Relaxed structures: Fd-3m MgRh2O4(100) on P42/mnm GeO2(110)

1 cell of MgRh2O4(100) on 2 of GeO2(110), with [01-1] along [001]; the film is strained by +3.2% and −4.6% in the plane and +0.7% along its normal. The learned potential PET-MAD placed the film on the substrate, for up to three pairs of terminations. DFT then relaxed up to 6 Å on each side of the interface, with the rest of the substrate held and the rest of the film rigid, and the same atoms of each slab alone.

The interface (24 Ge, 11 Mg, 92 O and 22 Rh atoms), relaxed in r2SCAN+rVV10:
149
Lattice="5.7505 0 0 0 6.2219 0 0 0 56" pbc="T T F"
O 2.872 0.003 6.862
O 5.748 0.003 6.862
Ge 1.435 6.22 7.937
Ge 4.31 6.22 7.937
O 1.437 1.957 7.96
O 4.312 1.957 7.96
O 1.436 4.259 7.951
O 4.311 4.259 7.951
Ge 2.874 3.109 8.247
Ge 5.749 3.109 8.247
O 0 6.217 9.302
O 2.876 6.217 9.302
O 2.875 3.111 10.044
O 5.75 3.111 10.044
O 1.437 1.223 11.228
O 4.312 1.223 11.228
O 1.438 4.997 11.232
O 4.313 4.997 11.232
Ge 0 6.221 11.175
Ge 2.875 6.221 11.175
Ge 1.437 3.11 11.283
Ge 4.313 3.11 11.283
O 0 3.111 12.44
O 2.875 3.111 12.44
O 0 0 13.13
O 2.875 0 13.13
Ge 1.438 0 14.341
Ge 4.313 0 14.341
O 1.438 1.901 14.341
O 4.313 1.901 14.341
Ge 0 3.111 14.341
Ge 2.875 3.111 14.341
O 1.438 4.321 14.341
O 4.313 4.321 14.341
O 0 0 15.551
O 2.875 0 15.551
O 0 3.111 16.241
O 2.875 3.111 16.241
Ge 0 0 17.452
Ge 2.875 0 17.452
O 1.438 1.21 17.452
O 4.313 1.21 17.452
Ge 1.438 3.111 17.452
Ge 4.313 3.111 17.452
O 1.438 5.012 17.452
O 4.313 5.012 17.452
O 0 3.111 18.662
O 2.875 3.111 18.662
O 0 0 19.352
O 2.875 0 19.352
Ge 1.438 0.002 20.548
O 1.437 4.323 20.549
O 1.438 1.903 20.564
O 4.312 1.902 20.582
Ge 0.005 3.113 20.576
Ge 2.87 3.115 20.575
O 4.314 4.318 20.567
Ge 4.313 6.219 20.556
O 0.01 6.213 21.757
O 2.865 6.216 21.757
O 0.022 3.143 22.485
O 2.855 3.143 22.484
O 1.438 1.216 23.585
O 4.313 1.256 23.585
Ge 4.314 3.255 23.624
O 4.313 5.051 23.553
Ge 0.031 6.19 23.642
Ge 2.845 6.191 23.642
O 1.438 4.977 23.727
Ge 1.439 3.069 23.782
O 2.923 3.117 24.983
O 5.705 3.116 24.983
O 2.968 0.093 25.453
O 5.659 0.094 25.453
Rh 4.313 1.495 25.559
Mg 1.438 0.135 26.569
Rh 2.896 3.289 27.425
Rh 5.73 3.289 27.425
O 1.438 1.813 27.543
O 4.313 1.845 27.504
O 4.313 4.648 27.528
O 1.438 4.687 27.547
Mg 4.314 0.096 28.493
O 0.113 3.275 29.421
O 2.763 3.275 29.421
Rh 1.438 1.723 29.566
Rh 1.438 4.83 29.576
O 0.122 0.167 29.692
O 2.753 0.168 29.69
Mg 4.313 3.292 30.664
O 1.437 1.627 31.633
O 1.442 4.952 31.634
Rh 0.001 0.179 31.729
Rh 2.876 0.178 31.725
O 4.309 1.627 31.82
O 4.317 4.953 31.821
Mg 1.44 3.289 32.757
O 2.978 0.179 33.776
O 5.647 0.187 33.778
Rh 4.313 1.738 33.874
Rh 4.315 4.849 33.874
O 2.979 3.291 33.972
O 5.649 3.296 33.97
Mg 1.439 0.181 34.991
O 4.317 1.841 35.928
O 4.312 4.737 35.926
Rh 0 3.289 36.019
Rh 2.876 3.29 36.022
O 1.442 1.842 36.115
O 1.434 4.738 36.114
Mg 4.315 0.178 37.05
O 0.103 3.29 38.07
O 2.772 3.298 38.072
Rh 1.44 1.738 38.168
Rh 1.438 4.849 38.168
O 0.104 0.18 38.266
O 2.774 0.185 38.264
Mg 4.314 3.292 39.285
O 1.437 1.627 40.22
O 1.442 4.952 40.222
Rh 0.001 0.179 40.316
Rh 2.876 0.178 40.313
O 4.309 1.627 40.408
O 4.317 4.953 40.408
Mg 1.44 3.289 41.344
O 2.978 0.179 42.364
O 5.647 0.187 42.366
Rh 4.313 1.738 42.462
Rh 4.315 4.849 42.462
O 2.979 3.291 42.56
O 5.649 3.296 42.558
Mg 1.425 0.169 43.598
O 4.326 1.844 44.498
O 4.331 4.73 44.511
Rh 0.023 3.279 44.585
O 1.483 1.861 44.7
Rh 2.901 3.292 44.655
O 1.49 4.723 44.72
Mg 4.11 0.191 45.592
O 0.04 0.198 46.601
O 0.041 3.213 46.571
Rh 1.368 1.668 46.749
O 2.622 0.113 46.81
O 2.711 3.301 46.775
Rh 1.265 4.836 46.786
Mg 4.443 3.54 47.947
Rh 5.374 0.58 48.493
O 0.183 4.941 48.525
O 4.607 2.038 49.186

The strained slab of Fd-3m MgRh2O4(100) alone (11 Mg, 44 O and 22 Rh atoms), relaxed in r2SCAN+rVV10:
77
Lattice="5.7505 0 0 0 6.2219 0 0 0 38.4" pbc="T T F"
O 2.663 0.473 7.199
O 5.712 1.29 7.5
Rh 3.943 1.501 7.816
Mg 1.252 0.201 8.515
Rh 0.054 3.218 9.587
Rh 2.979 3.235 9.607
O 4.395 4.622 9.63
O 1.474 4.713 9.637
O 4.362 1.805 9.692
O 1.52 1.77 9.757
Mg 4.299 0.031 10.677
O 0.127 3.304 11.592
O 2.748 3.321 11.668
Rh 1.438 4.858 11.728
Rh 1.448 1.743 11.758
O 0.118 0.194 11.858
O 2.753 0.186 11.87
Mg 4.321 3.299 12.856
O 1.435 1.637 13.808
O 1.441 4.963 13.81
Rh 0 0.19 13.904
Rh 2.875 0.189 13.901
O 4.308 1.638 13.996
O 4.316 4.964 13.996
Mg 1.438 3.3 14.932
O 2.977 0.189 15.951
O 5.646 0.198 15.954
Rh 4.312 1.749 16.05
Rh 4.314 4.86 16.049
O 2.978 3.302 16.148
O 5.648 3.307 16.146
Mg 1.438 0.191 17.167
O 4.316 1.852 18.104
O 4.311 4.748 18.102
Rh 2.875 3.3 18.198
Rh 5.75 3.3 18.195
O 1.441 1.853 18.29
O 1.432 4.749 18.29
Mg 4.314 0.189 19.226
O 0.102 3.3 20.245
O 2.771 3.309 20.248
Rh 1.439 1.749 20.343
Rh 1.437 4.86 20.344
O 0.103 0.191 20.442
O 2.773 0.196 20.44
Mg 4.313 3.302 21.461
O 1.435 1.637 22.396
O 1.441 4.963 22.398
Rh 0 0.19 22.492
Rh 2.875 0.189 22.488
O 4.308 1.638 22.584
O 4.316 4.964 22.584
Mg 1.438 3.3 23.52
O 2.977 0.189 24.539
O 5.646 0.198 24.541
Rh 4.312 1.749 24.637
Rh 4.314 4.86 24.637
O 2.978 3.302 24.735
O 5.648 3.307 24.733
Mg 1.424 0.179 25.773
O 4.325 1.855 26.673
O 4.33 4.741 26.686
Rh 0.021 3.29 26.76
Rh 2.899 3.303 26.83
O 1.482 1.872 26.875
O 1.489 4.734 26.895
Mg 4.109 0.202 27.767
O 0.039 3.223 28.747
O 0.039 0.209 28.777
Rh 1.367 1.679 28.924
O 2.621 0.124 28.986
O 2.71 3.311 28.95
Rh 1.264 4.847 28.961
Mg 4.442 3.55 30.123
Rh 5.373 0.591 30.669
O 0.182 4.951 30.701
O 4.606 2.049 31.361

The interface (24 Ge, 11 Mg, 92 O and 22 Rh atoms), relaxed in r2SCAN+rVV10:
149
Lattice="5.7505 0 0 0 6.2219 0 0 0 56" pbc="T T F"
O 2.872 0.003 6.529
O 5.748 0.003 6.529
O 1.437 1.957 7.627
O 4.312 1.957 7.627
O 1.436 4.259 7.618
O 4.311 4.259 7.618
Ge 1.435 6.22 7.604
Ge 4.31 6.22 7.604
Ge 2.874 3.109 7.914
Ge 5.749 3.109 7.914
O 0 6.217 8.969
O 2.876 6.217 8.969
O 2.875 3.111 9.711
O 5.75 3.111 9.711
Ge 0 6.221 10.841
Ge 2.875 6.221 10.841
O 1.437 1.223 10.895
O 4.312 1.223 10.895
Ge 1.437 3.11 10.95
Ge 4.313 3.11 10.95
O 1.438 4.997 10.899
O 4.313 4.997 10.899
O 0 3.111 12.107
O 2.875 3.111 12.107
O 0 0 12.797
O 2.875 0 12.797
Ge 1.438 0 14.008
Ge 4.313 0 14.008
O 1.438 1.901 14.008
O 4.313 1.901 14.008
Ge 0 3.111 14.008
Ge 2.875 3.111 14.008
O 1.438 4.321 14.008
O 4.313 4.321 14.008
O 0 0 15.218
O 2.875 0 15.218
O 0 3.111 15.908
O 2.875 3.111 15.908
Ge 0 0 17.119
Ge 2.875 0 17.119
O 1.438 1.21 17.119
O 4.313 1.21 17.119
Ge 1.438 3.111 17.119
Ge 4.313 3.111 17.119
O 1.438 5.012 17.119
O 4.313 5.012 17.119
O 0 3.111 18.329
O 2.875 3.111 18.329
O 0 0 19.019
O 2.875 0 19.019
Ge 1.423 0.015 20.205
Ge 4.329 0.005 20.2
O 1.43 1.905 20.206
O 4.322 1.899 20.194
O 4.316 4.329 20.247
Ge 2.878 3.103 20.257
Ge 5.748 3.108 20.27
O 1.435 4.332 20.268
O 5.745 0.048 21.45
O 2.884 0.065 21.382
O 2.894 3.005 22.132
O 5.739 3.019 22.183
O 4.297 5.008 23.173
Ge 2.855 6.168 23.164
O 1.477 4.978 23.271
O 1.455 1.148 23.368
Ge 1.469 3.047 23.417
Ge 0.039 6.143 23.376
Ge 4.311 3.153 23.461
O 4.278 1.154 23.606
O 0.041 3.186 24.626
O 2.873 3.255 24.573
O 5.671 5.923 25.203
Rh 3.864 0.381 25.542
O 2.235 1.21 25.845
Mg 0.519 4.358 26.279
O 3.604 6.116 27.525
Rh 2.132 1.385 27.659
Rh 4.98 1.383 27.687
O 0.69 2.855 27.718
O 3.544 2.746 27.781
O 0.701 6.12 27.765
Mg 3.565 4.478 28.683
O 2.026 1.44 29.749
O 5.16 1.432 29.695
Rh 0.71 2.997 29.794
Rh 0.715 6.094 29.795
O 2.03 4.551 29.913
O 5.127 4.553 29.904
Mg 3.589 1.454 30.914
O 0.724 3.113 31.855
Rh 2.158 4.561 31.946
Rh 5.034 4.561 31.949
O 0.719 6.009 31.853
O 3.6 3.114 32.041
O 3.591 6.01 32.041
Mg 0.722 1.45 32.977
O 2.261 4.561 33.996
O 4.93 4.57 33.999
Rh 3.598 3.01 34.094
Rh 3.596 6.121 34.095
O 2.262 1.452 34.193
O 4.932 1.457 34.191
Mg 0.721 4.563 35.212
O 3.6 0.002 36.149
O 3.594 2.898 36.147
Rh 5.034 1.45 36.24
Rh 2.159 1.45 36.243
O 0.725 0.003 36.335
O 0.716 2.899 36.335
Mg 3.597 4.561 37.271
O 2.055 1.459 38.292
O 5.136 1.45 38.29
Rh 0.721 3.01 38.389
Rh 0.723 6.121 38.388
O 2.057 4.568 38.484
O 5.137 4.562 38.486
Mg 3.596 1.452 39.505
O 0.724 3.113 40.442
O 0.719 6.009 40.441
Rh 2.158 4.561 40.533
Rh 5.034 4.561 40.536
O 3.6 3.114 40.629
O 3.591 6.01 40.628
Mg 0.722 1.45 41.565
O 2.261 4.561 42.584
O 4.93 4.57 42.586
Rh 3.598 3.01 42.682
Rh 3.596 6.121 42.682
O 2.262 1.452 42.78
O 4.932 1.457 42.778
Mg 0.72 4.576 43.813
O 3.595 0.019 44.727
O 3.594 2.908 44.726
Rh 2.155 1.456 44.842
Rh 5.028 1.456 44.821
O 0.724 0.028 44.897
O 0.724 2.875 44.901
Mg 3.483 4.577 45.807
O 1.981 1.485 46.927
O 5.079 1.476 46.853
O 1.938 4.582 46.914
Rh 0.641 3.074 46.96
O 5.074 4.566 46.972
Rh 0.65 6.107 46.996
Mg 3.567 1.607 48.052
O 0.298 5.79 48.865
Rh 5.05 4.232 48.955
O 3.98 2.837 49.439

The strained slab of Fd-3m MgRh2O4(100) alone (11 Mg, 44 O and 22 Rh atoms), relaxed in r2SCAN+rVV10:
77
Lattice="5.7505 0 0 0 6.2219 0 0 0 38.4" pbc="T T F"
O 5.208 5.096 7.125
Rh 3.88 0.096 7.451
O 2.417 1.234 7.61
Mg 0.588 4.552 8.549
O 3.665 6.171 9.431
Rh 2.213 1.449 9.479
Rh 5.038 1.407 9.529
O 3.633 2.822 9.584
O 0.766 2.881 9.581
O 0.784 6.184 9.635
Mg 3.632 4.492 10.575
O 2.098 1.5 11.585
O 5.226 1.504 11.555
Rh 0.78 3.049 11.656
Rh 0.783 6.161 11.668
O 2.094 4.612 11.775
O 5.197 4.61 11.765
Mg 3.653 1.509 12.772
O 0.786 3.17 13.718
O 0.781 6.066 13.716
Rh 2.22 4.618 13.809
Rh 5.096 4.618 13.812
O 3.662 3.171 13.904
O 3.654 6.067 13.904
Mg 0.784 1.506 14.84
O 2.323 4.618 15.859
O 4.992 4.626 15.862
Rh 3.66 3.067 15.957
Rh 3.658 6.178 15.958
O 2.324 1.508 16.056
O 4.994 1.514 16.054
Mg 0.783 4.62 17.075
O 3.662 0.059 18.012
O 3.656 2.955 18.01
Rh 2.221 1.507 18.106
Rh 5.096 1.507 18.103
O 0.787 0.06 18.198
O 0.778 2.956 18.198
Mg 3.659 4.617 19.134
O 2.117 1.516 20.155
O 5.198 1.507 20.153
Rh 0.783 3.067 20.252
O 2.119 4.625 20.348
O 5.199 4.619 20.35
Rh 0.785 6.178 20.251
Mg 3.659 1.509 21.369
O 0.786 3.17 22.305
O 0.781 6.066 22.304
Rh 2.22 4.618 22.396
Rh 5.096 4.618 22.4
O 3.662 3.171 22.492
O 3.654 6.067 22.491
Mg 0.784 1.506 23.428
O 2.323 4.618 24.447
O 4.992 4.626 24.449
Rh 3.66 3.067 24.545
Rh 3.658 6.178 24.545
O 2.324 1.508 24.643
O 4.994 1.514 24.641
Mg 0.782 4.633 25.676
O 3.658 0.076 26.59
O 3.656 2.964 26.589
Rh 2.218 1.513 26.705
Rh 5.091 1.513 26.684
O 0.786 0.085 26.76
O 0.786 2.932 26.764
Mg 3.545 4.633 27.67
O 5.141 1.533 28.716
O 2.043 1.541 28.79
Rh 0.703 3.131 28.823
O 2 4.639 28.777
O 5.136 4.622 28.835
Rh 0.712 6.163 28.859
Mg 3.63 1.664 29.915
O 0.36 5.847 30.728
Rh 5.112 4.289 30.818
O 4.042 2.894 31.302
